Relaxed structures from a DFT study of these cases:
- solid Ga(C11H13N2O)(Me)2 (C11H13N2O has SMILES CC([O-])=CC(C)=NCc1ccccn1); molecular crystal, 4 formula units per primitive cell, hypothetical packing copied from the Al analogue
- gaseous Ga(C11H13N2O)(Me)2 (C11H13N2O has SMILES CC([O-])=CC(C)=NCc1ccccn1); 4 formula units per primitive cell, hypothetical packing copied from the Al analogue

They can include metastable forms, forms that only their symmetry keeps from distorting, and reference structures, such as a clean host or a free molecule. Many lattices were held, and may come from another functional.

The crystal (GaC13H19N2O), relaxed in rev-vdW-DF2 with the lattice free:
{"group": "Pnma", "cell": {"a": 23.725, "b": 7.298, "c": 7.774}, "sites": [["C", "4c", 0.005, 0.25, 0.2345], ["C", "4c", 0.0206, 0.75, 0.109], ["C", "4c", 0.0357, 0.25, 0.9409], ["C", "4c", 0.0489, 0.25, 0.1165], ["C", "4c", 0.0623, 0.75, 0.9814], ["C", "4c", 0.124, 0.75, 0.0259], ["C", "4c", 0.1961, 0.25, 0.9854], ["C", "4c", 0.2163, 0.75, 0.9029], ["C", "4c", 0.2405, 0.75, 0.0828], ["C", "4c", 0.2418, 0.25, 0.2742], ["C", "4c", 0.2487, 0.25, 0.0961], ["C", "8d", 0.1038, 0.5066, 0.538], ["Ga", "4c", 0.1239, 0.75, 0.6338], ["H", "4c", 0.0132, 0.25, 0.373], ["H", "4c", 0.0326, 0.75, 0.245], ["H", "4c", 0.0691, 0.25, 0.8439], ["H", "4c", 0.0923, 0.25, 0.1623], ["H", "4c", 0.1984, 0.25, 0.3218], ["H", "4c", 0.2072, 0.25, 0.849], ["H", "4c", 0.2102, 0.75, 0.1891], ["H", "8d", 0.0579, 0.0171, 0.5354], ["H", "8d", 0.1205, 0.0077, 0.4062], ["H", "8d", 0.123, 0.1029, 0.6159], ["H", "8d", 0.1321, 0.6295, 0.1094], ["H", "8d", 0.1702, 0.128, 0.0125], ["H", "8d", 0.2322, 0.1286, 0.597], ["N", "4c", 0.0493, 0.75, 0.8143], ["N", "4c", 0.1607, 0.75, 0.8745], ["O", "4c", 0.2036, 0.75, 0.518]]}

A free molecule (13 C, 1 Ga, 19 H, 2 N and 1 O atoms), relaxed in rev-vdW-DF2:
36
pbc="F F F"
H 3.567 -3.729 -2.104
H 4.054 -1.513 -3.199
H -1.777 1.146 3.255
H 1.681 -3.873 -0.46
H 2.618 0.458 -2.592
H -2.54 4.009 1.532
H -3.107 3.003 2.905
H -3.96 2.973 1.326
H 0.315 -1.544 3.08
H -1.342 -2.112 2.776
H -1.058 -0.785 3.921
H -0.811 -2.368 -0.183
H 0.317 -2.384 1.175
H -0.446 0.548 -3.382
H -2.026 1.059 -2.719
H -1.46 -0.616 -2.498
H 0.544 3.389 -0.486
H 1.318 2.289 0.683
H 1.909 2.358 -0.994
O -1.932 1.89 0.025
C 2.967 -2.847 -1.87
C 3.242 -1.62 -2.48
C -1.542 1.004 2.2
C 1.922 -2.93 -0.957
C 2.451 -0.526 -2.144
C -2.09 1.93 1.297
C -0.883 -0.197 1.855
C 1.178 -1.778 -0.675
N 1.446 -0.607 -1.261
N -0.441 -0.461 0.629
C -2.975 3.038 1.815
C -0.731 -1.215 2.968
C 0.017 -1.797 0.292
C -1.138 0.438 -2.532
C 1.005 2.396 -0.368
Ga -0.294 0.975 -0.827

A free molecule (13 C, 1 Ga, 19 H, 2 N and 1 O atoms), relaxed in rev-vdW-DF2:
36
pbc="F F F"
H 3.545 3.464 2.534
H 1.79 2.819 4.222
H -0.14 -2.968 -2.476
H 3.335 2.606 0.188
H -0.095 1.336 3.475
H -3.33 -3.482 -1.312
H -2.279 -3.797 -2.731
H -3.523 -2.506 -2.775
H 1.872 -2.27 -2.875
H 2.715 -1.267 -1.669
H 1.995 -0.515 -3.111
H 0.928 1.837 -1.405
H 2.283 0.724 -1.194
H -2.312 2.241 1.307
H -3.203 1.596 -0.101
H -1.66 2.454 -0.334
H -2.204 -1.9 1.882
H -0.454 -2.118 1.633
H -1.039 -0.97 2.862
O -2.343 -1.04 -0.914
C 2.706 2.825 2.25
C 1.736 2.469 3.19
C -0.446 -2.114 -1.872
C 2.592 2.35 0.948
C 0.691 1.647 2.781
C -1.816 -1.995 -1.589
C 0.54 -1.133 -1.619
C 1.508 1.528 0.622
N 0.584 1.187 1.526
N 0.342 -0.093 -0.815
C -2.779 -3.016 -2.144
C 1.853 -1.305 -2.356
C 1.301 0.997 -0.779
C -2.202 1.756 0.325
C -1.237 -1.376 1.858
Ga -1.251 0.03 0.466
